Relaxed structures: P-6m2 TaN(10-10) on Fm-3m RbF(100)

2 cells of TaN(10-10) on 1 of RbF(100), with [1-21-3] along [011]; the film is strained by −3.0% and −4.7% in the plane and +1.8% along its normal. The learned potential PET-MAD placed the film on the substrate, for up to three pairs of terminations. DFT then relaxed up to 6 Å on each side of the interface, with the rest of the substrate held and the rest of the film rigid, and the same atoms of each slab alone.

The interface (7 F, 10 N, 7 Rb and 10 Ta atoms), relaxed in r2SCAN+rVV10:
34
Lattice="3.9514 0 0 0 3.9514 0 0 0 44.8" pbc="T T F"
Rb 0 0.001 7.224
F 1.975 1.975 7.277
F 0.001 0.005 9.998
Rb 1.985 1.984 10.029
Rb 0 0 12.824
F 1.976 1.976 12.824
F 0 0 15.618
Rb 1.976 1.976 15.618
Rb 0 0 18.412
F 1.976 1.976 18.412
Rb 1.971 1.957 21.198
F 3.946 3.932 21.175
Rb 0.004 3.925 23.891
F 1.98 1.948 24.024
N 0.009 1.948 26.565
N 1.985 3.924 26.565
Ta 1.985 1.948 27.166
Ta 0.009 3.924 27.273
N 0.995 0.958 28.983
N 2.975 2.938 28.983
Ta 2.972 0.961 29.861
Ta 0.998 2.935 29.861
N 0.009 1.948 31.585
N 1.985 3.924 31.585
Ta 1.983 1.948 32.463
Ta 0.008 3.924 32.463
N 0.993 0.962 34.165
N 2.969 2.938 34.165
Ta 2.97 0.963 35.041
Ta 0.994 2.939 35.041
N 0.004 1.951 36.732
N 1.979 3.927 36.732
Ta 1.981 1.954 37.633
Ta 0.005 3.93 37.633

The strained slab of P-6m2 TaN(10-10) alone (10 N and 10 Ta atoms), relaxed in r2SCAN+rVV10:
20
Lattice="3.9514 0 0 0 3.9514 0 0 0 25.6" pbc="T T F"
N 0.01 1.949 7.248
N 1.986 3.925 7.248
Ta 1.986 1.949 7.909
Ta 0.01 3.925 7.909
N 0.998 0.961 9.667
N 2.973 2.937 9.667
Ta 2.974 0.961 10.546
Ta 0.998 2.937 10.546
N 0.01 1.95 12.269
N 1.985 3.925 12.269
Ta 1.984 1.95 13.148
Ta 0.008 3.925 13.148
N 0.994 0.964 14.849
N 2.969 2.939 14.849
Ta 2.97 0.964 15.726
Ta 0.995 2.94 15.726
N 0.004 1.953 17.417
N 1.98 3.928 17.417
Ta 1.982 1.956 18.317
Ta 0.006 3.931 18.317
